Relaxed structures from a DFT study of these cases:
- W (Im-3m)
- pseudomorphic W on monolayer WS2

They can include metastable forms and reference structures, such as a clean host or a free molecule. Learned potentials proposed many of the starting structures, and made any amorphous part.

Whole layers (S2W2), relaxed in r2SCAN+rVV10:
4
Lattice="3.1701 0 0 1.5851 2.7454 0 0 0 25.1" pbc="T T F"
S 1.585 1.831 1.991
W 3.17 0.915 3.528
S 1.585 0 5.204
W 3.17 0.915 6.61

Whole layers (S2W2), relaxed in r2SCAN+rVV10:
4
Lattice="3.1701 0 0 1.5851 2.7454 0 0 0 25.1" pbc="T T F"
S 1.607 0.902 1.997
W 1.607 2.733 3.553
S 1.613 0.899 5.165
W 1.513 0.957 7.477

Whole layers (S2W2), relaxed in r2SCAN+rVV10:
4
Lattice="3.1701 0 0 1.5851 2.7454 0 0 0 25.1" pbc="T T F"
S 1.387 0.801 2.057
W 4.557 2.631 3.618
S 1.387 0.801 5.241
W 4.557 2.631 6.676

Whole layers (S2W2), relaxed in PBEsol:
4
Lattice="3.1463 0 0 1.5732 2.7248 0 0 0 24.9115" pbc="T T F"
S 1.573 0.908 1.956
W 0 0 3.524
S 1.573 0.908 5.148
W 0 0 6.59

Whole layers (S2W2), relaxed in rev-vdW-DF2:
4
Lattice="3.1733 0 0 1.5866 2.7482 0 0 0 25.1254" pbc="T T F"
S 1.587 0.916 1.974
W 0 0 3.549
S 1.587 0.916 5.189
W 0 0 6.649

Whole layers (S2W3), relaxed in r2SCAN+rVV10:
5
Lattice="3.1701 0 0 1.5851 2.7454 0 0 0 25.1" pbc="T T F"
S 1.585 0.915 1.827
W 0 0 3.385
S 1.585 0.915 5.013
W 0 0 7.019
W 3.17 1.83 8.699

Whole layers (S2W3), relaxed in r2SCAN+rVV10:
5
Lattice="3.1701 0 0 1.5851 2.7454 0 0 0 25.1" pbc="T T F"
S 1.743 1.006 1.919
W 0.158 0.091 3.473
S 1.744 1.007 5.106
W 0.159 0.092 6.941
W 1.744 1.007 8.704

Whole layers (S2W3), relaxed in r2SCAN+rVV10:
5
Lattice="3.1701 0 0 1.5851 2.7454 0 0 0 25.1" pbc="T T F"
S 1.572 0.923 1.985
W 3.157 0.007 3.545
S 1.572 0.922 5.128
W 1.569 0.925 7.668
W 3.153 1.84 9.344

Whole layers (S2W3), relaxed in r2SCAN+rVV10:
5
Lattice="3.1701 0 0 1.5851 2.7454 0 0 0 25.1" pbc="T T F"
S 1.572 0.923 1.983
W 3.157 0.008 3.542
S 1.572 0.923 5.13
W 1.569 0.924 7.673
W 3.154 0.009 9.341

Whole layers (S2W3), relaxed in r2SCAN+rVV10:
5
Lattice="3.1701 0 0 1.5851 2.7454 0 0 0 25.1" pbc="T T F"
S 1.553 0.914 1.984
W 4.725 2.745 3.542
S 1.56 0.917 5.128
W 1.585 0.931 7.678
W 3.977 2.313 9.537

Whole layers (S2W3), relaxed in r2SCAN+rVV10:
5
Lattice="3.1701 0 0 1.5851 2.7454 0 0 0 25.1" pbc="T T F"
S 1.59 0.912 1.984
W 1.588 2.743 3.542
S 1.584 0.916 5.128
W 1.544 0.939 7.678
W 2.339 2.31 9.537

Whole layers (S2W3), relaxed in PBEsol:
5
Lattice="3.1463 0 0 1.5732 2.7248 0 0 0 24.9115" pbc="T T F"
S 1.559 0.916 1.95
W 3.132 0.008 3.515
S 1.559 0.916 5.103
W 1.559 0.916 7.619
W 3.132 1.825 9.306

Whole layers (S2W3), relaxed in rev-vdW-DF2:
5
Lattice="3.1733 0 0 1.5866 2.7482 0 0 0 25.1254" pbc="T T F"
S 1.573 0.924 1.969
W 3.159 0.008 3.542
S 1.572 0.924 5.139
W 1.572 0.925 7.693
W 3.158 1.841 9.376

Whole layers (S2W4), relaxed in r2SCAN+rVV10:
6
Lattice="3.1701 0 0 1.5851 2.7454 0 0 0 25.1" pbc="T T F"
S 1.44 0.848 2.04
W 4.61 2.678 3.601
S 1.44 0.848 5.181
W 1.437 0.847 7.617
W 3.021 1.762 9.491
W 1.435 0.847 11.282

Whole layers (S2W4), relaxed in r2SCAN+rVV10:
6
Lattice="3.1701 0 0 1.5851 2.7454 0 0 0 25.1" pbc="T T F"
S 1.575 0.921 1.954
W 3.16 0.006 3.513
S 1.575 0.921 5.099
W 1.566 0.926 7.567
W 3.15 0.012 9.511
W 3.15 1.842 11.365

Whole layers (S2W4), relaxed in r2SCAN+rVV10:
6
Lattice="3.1701 0 0 1.5851 2.7454 0 0 0 25.1" pbc="T T F"
S 1.701 0.999 2.038
W 0.116 0.084 3.598
S 1.701 0.999 5.181
W 1.703 1 7.626
W 0.119 0.086 9.485
W 1.705 1.001 11.281

Whole layers (S2W4), relaxed in r2SCAN+rVV10:
6
Lattice="3.1701 0 0 1.5851 2.7454 0 0 0 25.1" pbc="T T F"
S 1.97 1.155 2.053
W 0.385 0.24 3.613
S 1.97 1.155 5.197
W 1.972 1.155 7.654
W 3.558 2.07 9.62
W 0.389 0.24 11.47

Whole layers (S2W4), relaxed in r2SCAN+rVV10:
6
Lattice="3.1701 0 0 1.5851 2.7454 0 0 0 25.1" pbc="T T F"
S 1.622 0.932 2
W 0.037 0.016 3.558
S 1.623 0.93 5.145
W 1.737 1.038 7.605
W 3.792 2.281 9.662
W 2.227 2.192 11.636

Whole layers (S2W4), relaxed in r2SCAN+rVV10:
6
Lattice="3.1701 0 0 1.5851 2.7454 0 0 0 25.1" pbc="T T F"
S 1.581 0.914 1.914
W 4.751 2.745 3.472
S 1.581 0.914 5.075
W 4.748 2.744 6.645
W 3.177 1.831 8.885
W 0.012 0.002 10.652

Whole layers (S2W4), relaxed in r2SCAN+rVV10:
6
Lattice="3.1701 0 0 1.5851 2.7454 0 0 0 25.1" pbc="T T F"
S 1.453 0.839 1.951
W 4.623 2.669 3.509
S 1.453 0.839 5.114
W 4.623 2.669 6.713
W 3.038 1.754 8.882
W 1.453 0.839 10.673

Whole layers (S2W4), relaxed in r2SCAN+rVV10:
6
Lattice="3.1701 0 0 1.5851 2.7454 0 0 0 25.1" pbc="T T F"
S 1.585 0.915 1.92
W 0 0 3.467
S 1.585 0.915 5.102
W 0 0 6.672
W 1.585 0.915 8.822
W 3.17 1.83 10.627

Whole layers (S2W4), relaxed in r2SCAN+rVV10:
6
Lattice="3.1701 0 0 1.5851 2.7454 0 0 0 25.1" pbc="T T F"
S 1.585 0.915 1.924
W 0 0 3.473
S 1.585 0.915 5.095
W 0 0 6.654
W 1.585 0.915 8.844
W 0 0 10.619

Whole layers (S2W4), relaxed in r2SCAN+rVV10:
6
Lattice="3.1701 0 0 1.5851 2.7454 0 0 0 25.1" pbc="T T F"
S 1.627 0.939 1.933
W 0.044 0.026 3.483
S 1.622 0.936 5.106
W 0.05 0.029 6.682
W 1.543 0.891 8.829
W 3.832 2.212 10.774

Whole layers (S2W4), relaxed in PBEsol:
6
Lattice="3.1463 0 0 1.5732 2.7248 0 0 0 24.9115" pbc="T T F"
S 1.607 0.928 1.892
W 0.037 0.021 3.447
S 1.603 0.926 5.07
W 0.043 0.025 6.643
W 1.541 0.89 8.789
W 3.821 2.206 10.739

Whole layers (S2W4), relaxed in rev-vdW-DF2:
6
Lattice="3.1733 0 0 1.5866 2.7482 0 0 0 25.1254" pbc="T T F"
S 1.624 0.938 1.911
W 0.04 0.023 3.475
S 1.62 0.935 5.113
W 0.048 0.028 6.71
W 1.55 0.895 8.857
W 3.845 2.22 10.813
